Relaxed crystal structures

K5AuCl4 (C2/m), relaxed in rev-vdW-DF2:
{"group": "C2/m", "cell": {"a": 14.921, "b": 4.463, "c": 11.03, "beta": 119.69}, "sites": [["K", "2a", 0, 0, 0], ["K", "4i", 0.2029, 0, 0.8093], ["K", "4i", 0.3928, 0, 0.6067], ["Au", "2c", 0, 0, 0.5], ["Cl", "4i", 0.2023, 0, 0.2956], ["Cl", "4i", 0.4023, 0, 0.0998]]}

Sr6N3Cl2F (P-3m1), relaxed in rev-vdW-DF2:
{"group": "P-3m1", "cell": {"a": 3.835, "c": 20.146}, "sites": [["Sr", "2c", 0, 0, 0.2832], ["Sr", "2d", "1/3", "2/3", 0.0671], ["Sr", "2d", "1/3", "2/3", 0.5826], ["N", "1a", 0, 0, 0], ["N", "2d", "1/3", "2/3", 0.3502], ["Cl", "2d", "1/3", "2/3", 0.8248], ["F", "1b", 0, 0, 0.5]]}

NaCl·H2O (Pmma), relaxed in rev-vdW-DF2:
{"group": "Pmma", "cell": {"a": 6.681, "b": 4.034, "c": 5.254}, "sites": [["Na", "2a", 0, 0, 0], ["O", "2e", 0.25, 0, 0.3191], ["H", "4k", 0.25, 0.1899, 0.4378], ["Cl", "2f", 0.25, 0.5, 0.7828]]}

ZnInCl3 (P1), relaxed in rev-vdW-DF2:
{"group": "P1", "cell": {"a": 6.34, "b": 6.093, "c": 7.229, "alpha": 79.91, "beta": 90.57, "gamma": 86.15}, "sites": [["Zn", "1a", 0, 0, 0], ["Zn", "1a", 0.4931, 0.0589, 0.6934], ["In", "1a", 0.0375, 0.6668, 0.5653], ["In", "1a", 0.5555, 0.5274, 0.1434], ["Cl", "1a", 0.0398, 0.6269, 0.0043], ["Cl", "1a", 0.3016, 0.2504, 0.4504], ["Cl", "1a", 0.3413, 0.1196, 0.9753], ["Cl", "1a", 0.5229, 0.6899, 0.6842], ["Cl", "1a", 0.8342, 0.1733, 0.7176], ["Cl", "1a", 0.818, 0.0783, 0.2443]]}
